Relaxed surfaces of TlBi2K2F10 (Pmmm)

Miller indices refer to the conventional cell with roughly a = 4.0 Å, b = 19.7 Å, c = 6.3 Å. A slab's termination, or an adsorbate's site, needn't be the most stable one. Unless it was free, the lattice is the bulk crystal's, which may come from another functional.

A (010) slab (8 Bi, 40 F, 8 K and 4 Tl atoms), relaxed in r2SCAN:
60
Lattice="3.9561 0 0 0 12.5745 0 0 0 35.321" pbc="T T F"
Tl 1.978 9.431 7.502
F 0 7.632 7.997
F 0 11.23 7.997
F 1.978 1.137 9.594
F 1.978 5.151 9.594
Bi 0 6.473 9.842
Bi 0 12.389 9.842
F 1.978 7.771 9.884
F 1.978 11.091 9.884
K 1.978 3.144 11.517
F 0 1.315 11.836
F 0 4.972 11.836
F 0 7.644 11.772
F 0 11.218 11.772
K 1.978 9.431 11.905
Bi 0 0.078 13.801
F 1.978 1.375 13.765
F 1.978 4.912 13.765
Bi 0 6.21 13.801
F 1.978 7.569 13.806
F 1.978 11.293 13.806
F 0 1.328 15.749
F 0 4.96 15.749
K 1.978 3.144 15.755
F 0 7.566 15.826
K 1.978 9.431 15.792
F 0 11.296 15.826
F 1.978 1.26 17.625
F 1.978 5.027 17.625
Tl 0 0 17.661
Tl 0 6.287 17.661
F 1.978 7.547 17.696
F 1.978 11.315 17.696
F 0 1.279 19.495
K 1.978 3.144 19.529
F 0 5.008 19.495
F 0 7.615 19.572
K 1.978 9.431 19.566
F 0 11.247 19.572
F 1.978 1.282 21.515
F 1.978 5.006 21.515
Bi 0 6.365 21.52
Bi 0 12.497 21.52
F 1.978 7.663 21.556
F 1.978 11.199 21.556
K 1.978 3.144 23.417
F 0 1.356 23.549
F 0 4.931 23.549
F 0 7.602 23.485
F 0 11.26 23.485
K 1.978 9.431 23.804
F 1.978 1.484 25.437
F 1.978 4.803 25.437
Bi 0 0.186 25.479
Bi 0 6.101 25.479
F 1.978 7.424 25.727
F 1.978 11.438 25.727
F 0 1.345 27.324
F 0 4.942 27.324
Tl 1.978 3.144 27.819

A (010) slab (4 Bi, 20 F, 4 K and 2 Tl atoms), relaxed in r2SCAN with the first 12 atoms held:
30
Lattice="3.9561 0 0 0 6.2873 0 0 0 33.4501" pbc="T T F"
F 0 1.32 13.631
K 1.978 3.144 13.632
F 0 4.967 13.631
Bi 0 0 15.617
F 1.978 1.311 15.589
F 1.978 4.976 15.589
F 0 1.26 17.661
Tl 1.978 3.144 17.661
F 0 5.027 17.661
Bi 0 0 19.704
F 1.978 1.311 19.732
F 1.978 4.976 19.732
F 1.978 1.24 7.533
F 1.978 5.047 7.533
Tl 0 0 7.852
K 1.978 3.144 9.488
F 0 1.339 9.669
F 0 4.949 9.669
F 1.978 1.328 11.64
F 1.978 4.959 11.64
Bi 0 0 11.684
F 0 1.324 21.596
F 0 4.963 21.596
K 1.978 3.144 21.685
F 1.978 1.274 23.605
F 1.978 5.014 23.605
Bi 0 0 23.767
F 0 1.415 25.411
F 0 4.872 25.411
K 1.978 3.144 25.575

A (101) slab (16 Bi, 80 F, 16 K and 8 Tl atoms), relaxed in r2SCAN:
120
Lattice="7.4284 0 0 0 19.761 0 0 0 27.6121" pbc="T T F"
F 1.262 5.97 7.938
F 4.212 7.78 7.9
F 1.393 9.881 7.85
F 4.212 11.981 7.9
F 1.262 13.791 7.938
F 4.311 3.891 8.011
F 4.311 15.87 8.011
F 4.11 0 8.076
F 1.31 1.73 8.075
F 1.31 18.031 8.075
Tl 5.886 9.881 8.362
K 5.956 5.88 8.585
K 5.956 13.881 8.585
K 5.925 1.88 8.696
K 5.925 17.881 8.696
Bi 2.251 7.865 8.826
Bi 2.251 11.896 8.826
Bi 2.342 3.876 8.904
Bi 2.342 15.885 8.904
Tl 2.237 0 9.072
F 3.299 5.841 9.604
F 3.355 9.881 9.582
F 3.299 13.92 9.604
F 3.344 2.046 9.705
F 7.32 7.884 9.72
F 7.32 11.877 9.72
F 3.344 17.715 9.705
F 7.354 3.867 9.765
F 7.354 15.894 9.765
F 0.069 0 9.89
F 2.219 3.938 11.132
F 2.161 7.829 11.102
F 2.161 11.932 11.102
F 2.219 15.823 11.132
F 2.245 0 11.27
F 6.228 5.856 11.321
F 6.181 9.881 11.274
F 6.228 13.905 11.321
F 6.266 1.867 11.421
F 6.266 17.894 11.421
Bi 7.308 7.867 12.017
Bi 7.308 11.894 12.017
Bi 7.333 3.901 12.053
Bi 7.333 15.86 12.053
Tl 7.387 0 12.154
K 3.695 5.909 12.211
Tl 3.669 9.881 12.237
K 3.695 13.852 12.211
K 3.725 1.935 12.255
K 3.725 17.826 12.255
F 0.896 9.881 12.662
F 1.051 1.895 12.751
F 1.027 5.885 12.754
F 1.027 13.877 12.754
F 1.051 17.866 12.751
F 5.262 3.915 13.077
F 5.268 7.842 13.104
F 5.268 11.919 13.104
F 5.262 15.846 13.077
F 5.277 0 13.178
F 0.044 0 14.434
F 0.06 3.915 14.535
F 0.053 7.842 14.508
F 0.053 11.919 14.508
F 0.06 15.846 14.535
F 4.27 1.895 14.861
F 4.295 5.885 14.858
F 4.425 9.881 14.95
F 4.295 13.877 14.858
F 4.27 17.866 14.861
K 1.597 1.935 15.357
K 1.626 5.909 15.401
Tl 1.653 9.881 15.375
K 1.626 13.852 15.401
K 1.597 17.826 15.357
Tl 5.363 0 15.458
Bi 5.417 3.901 15.559
Bi 5.442 7.867 15.595
Bi 5.442 11.894 15.595
Bi 5.417 15.86 15.559
F 6.484 1.867 16.191
F 6.484 17.894 16.191
F 3.077 0 16.342
F 6.522 5.856 16.291
F 6.569 9.881 16.338
F 6.522 13.905 16.291
F 3.103 3.938 16.48
F 3.16 7.829 16.51
F 3.16 11.932 16.51
F 3.103 15.823 16.48
F 5.253 0 17.722
F 5.396 3.867 17.847
F 5.396 15.894 17.847
F 1.977 2.046 17.907
F 5.429 7.884 17.892
F 5.429 11.877 17.892
F 1.977 17.715 17.907
F 2.023 5.841 18.008
F 1.967 9.881 18.03
F 2.023 13.92 18.008
Tl 3.085 0 18.54
Bi 2.98 3.876 18.709
Bi 2.98 15.885 18.709
Bi 3.071 7.865 18.786
Bi 3.071 11.896 18.786
K 6.825 1.88 18.916
K 6.825 17.881 18.916
K 6.794 5.88 19.028
K 6.794 13.881 19.028
Tl 6.864 9.881 19.25
F 1.212 0 19.536
F 4.011 1.73 19.537
F 4.011 18.031 19.537
F 1.011 3.891 19.601
F 1.011 15.87 19.601
F 4.06 5.97 19.674
F 1.109 7.78 19.713
F 1.109 11.981 19.713
F 4.06 13.791 19.674
F 3.928 9.881 19.762

A (051) slab (16 Bi, 80 F, 16 K and 8 Tl atoms), relaxed in r2SCAN with the first 54 atoms held:
120
Lattice="3.9561 0 0 0 37.1314 0 0 0 27.7365" pbc="T T F"
F 0 17.937 11.304
F 0 25.394 11.29
F 1.978 7.335 11.413
F 1.978 37.059 11.417
F 1.978 14.773 11.525
F 1.978 22.093 11.562
F 1.978 29.531 11.578
Bi 0 1.023 12.138
K 1.978 4.741 12.131
Bi 0 8.462 12.117
K 1.978 12.18 12.111
Tl 0 15.84 12.195
Tl 1.978 34.405 12.195
K 1.978 19.499 12.28
Bi 0 23.217 12.273
K 1.978 26.939 12.26
Bi 0 30.656 12.253
F 1.978 2.148 12.812
F 1.978 9.586 12.828
F 1.978 16.906 12.866
F 1.978 24.345 12.978
F 1.978 31.752 12.974
F 0 6.285 13.1
F 0 13.742 13.086
F 0 28.482 13.232
F 0 36 13.197
F 0 21.056 13.264
F 0 1.003 14.539
F 0 8.52 14.505
F 0 15.946 14.472
F 0 30.717 14.636
F 0 23.26 14.65
F 1.978 5.251 14.763
F 1.978 12.658 14.759
F 1.978 20.096 14.871
F 1.978 27.416 14.908
F 1.978 34.854 14.924
Tl 1.978 2.597 15.541
Bi 0 6.346 15.484
K 1.978 10.064 15.477
Bi 0 13.785 15.463
K 1.978 17.503 15.457
Tl 0 21.163 15.541
K 1.978 24.822 15.626
Bi 0 28.54 15.619
K 1.978 32.262 15.606
Bi 0 35.979 15.599
F 1.978 7.471 16.158
F 1.978 14.909 16.174
F 1.978 22.229 16.212
F 1.978 29.668 16.324
F 1.978 37.074 16.32
F 0 11.608 16.446
F 0 19.065 16.432
F 1.978 31.988 7.844
F 1.978 2.275 7.935
F 0 12.478 7.911
F 0 5.321 8.035
F 0 27.316 8.008
F 1.978 9.746 8.051
F 1.978 16.996 8.063
F 1.978 24.383 8.061
F 0 34.927 8.052
F 0 19.994 8.156
K 1.978 7.013 8.618
Tl 1.978 29.126 8.551
K 1.978 36.627 8.689
K 1.978 14.235 8.781
K 1.978 21.649 8.812
Bi 0 32.903 8.841
Bi 0 3.296 8.857
Tl 0 10.667 8.951
Bi 0 17.984 9.013
Bi 0 25.371 8.988
F 1.978 4.316 9.597
F 1.978 33.921 9.587
F 0 8.561 9.66
F 1.978 11.719 9.656
F 1.978 26.438 9.718
F 0 0.983 9.8
F 1.978 19.011 9.763
F 0 15.72 9.93
F 0 23.114 9.91
F 0 30.573 9.88
F 0 3.265 11.127
F 0 32.833 11.116
F 0 10.627 11.228
F 0 26.375 16.509
F 0 4.17 16.621
F 0 33.737 16.609
F 0 13.888 17.826
F 0 21.282 17.807
F 0 6.429 17.857
F 0 36.019 17.937
F 1.978 10.564 18.019
F 1.978 17.991 17.974
F 1.978 3.081 18.15
F 1.978 25.283 18.081
F 0 28.441 18.076
F 1.978 32.686 18.139
Bi 0 11.631 18.748
Bi 0 19.018 18.724
Tl 0 26.335 18.786
Bi 0 4.099 18.895
K 1.978 15.353 18.924
Bi 0 33.706 18.879
K 1.978 0.375 19.048
K 1.978 22.767 18.955
K 1.978 29.989 19.119
Tl 1.978 7.876 19.186
F 0 17.008 19.58
F 0 2.076 19.685
F 0 9.686 19.729
F 1.978 12.619 19.675
F 1.978 20.006 19.673
F 1.978 27.256 19.685
F 0 31.681 19.702
F 0 24.524 19.825
F 1.978 34.727 19.801
F 1.978 5.014 19.892

A (111) slab (16 Bi, 80 F, 16 K and 8 Tl atoms), relaxed in r2SCAN with the first 55 atoms held:
120
Lattice="7.4284 0 0 2.1069 20.0427 0 0 0 30.0434" pbc="T T F"
Bi 7.428 11.757 12.085
F 5.265 7.536 12.359
F 1.067 9.629 12.405
K 3.714 13.713 12.416
F 6.326 17.754 12.398
F 2.119 19.651 12.405
Bi 7.428 15.677 12.749
F 4.22 1.401 13.023
F 7.5 3.411 13.087
F 5.265 11.621 13.051
F 8.546 13.597 13.11
K 3.714 17.634 13.08
Tl 7.428 19.483 13.394
K 1.607 1.29 13.707
F 4.204 5.326 13.678
F 7.485 7.303 13.736
F 5.249 15.512 13.701
F 8.53 17.523 13.765
Bi 5.321 3.247 14.039
F 6.423 1.169 14.39
K 1.607 5.211 14.372
F 4.255 9.294 14.383
F 7.485 11.388 14.428
F 5.309 19.316 14.383
Bi 5.321 7.167 14.703
F 3.142 3.089 14.992
Tl 1.607 9.182 15.045
F 4.204 13.273 15.025
F 6.439 5.092 15.064
F 7.5 15.276 15.097
Bi 5.321 11.197 15.386
F 3.158 6.977 15.661
F 6.388 9.07 15.706
K 1.607 13.154 15.718
F 4.22 17.195 15.699
F 7.441 19.092 15.706
Bi 5.321 15.118 16.05
F 2.113 0.842 16.324
F 5.394 2.852 16.388
F 3.158 11.061 16.353
F 6.439 13.038 16.411
K 9.036 17.074 16.382
Tl 5.321 18.924 16.695
K 6.929 0.731 17.009
F 2.097 4.767 16.98
F 5.378 6.744 17.038
F 3.142 14.953 17.002
F 6.423 16.963 17.066
Bi 3.215 2.687 17.34
F 4.316 0.61 17.691
K 6.929 4.651 17.673
F 2.148 8.735 17.684
F 5.378 10.828 17.73
F 3.202 18.756 17.685
Bi 3.215 6.608 18.004
F 1.348 11.398 7.267
F 3.936 13.128 7.478
Tl 6.284 10.471 8.005
F 8.729 14.55 8.303
F 4.234 16.499 8.524
Bi 2.399 12.488 8.722
K 5.969 14.348 8.889
F 8.67 18.504 8.988
F 3.951 10.971 9.154
F 1.955 0.198 9.276
Bi 2.346 16.266 9.524
F 6.59 1.868 9.597
K 5.917 18.218 9.628
F 2.132 3.933 9.825
F 7.169 12.048 9.82
F 3.488 14.426 9.993
F 6.608 5.958 10.173
Tl 2.181 20.019 10.227
K 3.808 1.889 10.259
F 6.581 9.281 10.307
F 2.056 7.764 10.393
F 7.332 16.074 10.482
F 3.348 18.009 10.614
Bi 7.65 3.77 10.796
K 3.841 5.792 10.879
F 7.424 19.889 11.104
F 1.229 1.852 11.281
F 2.096 11.915 11.322
Bi 7.551 7.649 11.384
Tl 3.726 9.689 11.398
F 5.23 3.637 11.768
F 6.361 13.821 11.762
F 2.194 15.851 11.826
F 1.273 5.444 11.85
F 2.15 12.712 18.185
F 0.952 2.456 18.412
F 4.347 4.485 18.355
Tl 6.791 8.711 18.431
F 5.384 14.711 18.42
Bi 3.125 10.641 18.602
F 2.086 16.529 18.849
F 5.335 18.495 19.046
F 4.199 8.366 19.12
K 6.834 12.565 19.112
F 0.898 6.568 19.199
Bi 3.103 14.52 19.247
F 7.432 0.332 19.527
F 1.154 10.591 19.517
F 3.236 2.245 19.724
K 6.915 16.432 19.777
Tl 3.221 18.279 19.848
F 4.107 12.391 19.871
F 8.518 14.345 20.077
F 7.829 4.249 20.151
F 3.155 5.927 20.27
K 4.8 0.12 20.38
F 4.133 16.41 20.544
Bi 1.016 1.959 20.555
F 8.783 18.194 20.857
K 4.706 4.092 21.105
F 4.119 19.906 21.113
F 6.36 2.113 21.17
Bi 1.124 5.878 21.296
F 6.496 5.788 21.846
F 2.009 4.084 22.111
